Relaxed surfaces of Ru2PAs (P21/m)

Miller indices refer to the conventional cell with roughly a = 5.6 Å, b = 3.2 Å, c = 6.2 Å, beta = 90.5°. A slab's termination, or an adsorbate's site, needn't be the most stable one. Unless it was free, the lattice is the bulk crystal's, which may come from another functional.

A (001) slab (8 As, 8 P and 16 Ru atoms), relaxed in RPBE with the first 22 atoms held:
32
Lattice="5.6676 0 0 0 6.5528 0 0 0 26.2806" pbc="T T F"
As 1.598 4.013 5.771
As 1.867 0.791 6.023
Ru 0.044 5.628 7.099
Ru 0.052 2.48 7.164
Ru 2.815 5.458 7.406
Ru 2.818 2.664 7.512
P 4.19 0.775 7.773
P 4.543 4.076 8.371
P 1.199 2.439 9.142
P 1.14 5.703 9.075
Ru 2.894 0.665 9.733
Ru 2.841 4.221 9.993
Ru 0.124 0.804 10.46
Ru 0.033 4.086 10.508
As 3.916 2.408 11.351
As 4.023 5.78 11.448
As 1.643 0.776 12.295
As 1.75 4.148 12.392
Ru 5.633 2.469 13.234
Ru 5.542 5.752 13.283
Ru 2.825 2.335 13.749
Ru 2.772 5.891 14.01
P 4.465 4.116 14.601
P 4.524 0.852 14.668
P 1.126 2.48 15.371
P 1.483 5.782 15.976
Ru 2.848 3.892 16.231
Ru 2.853 1.099 16.338
Ru 5.622 0.929 16.642
Ru 5.614 4.076 16.576
As 3.801 5.764 17.721
As 4.072 2.543 17.971
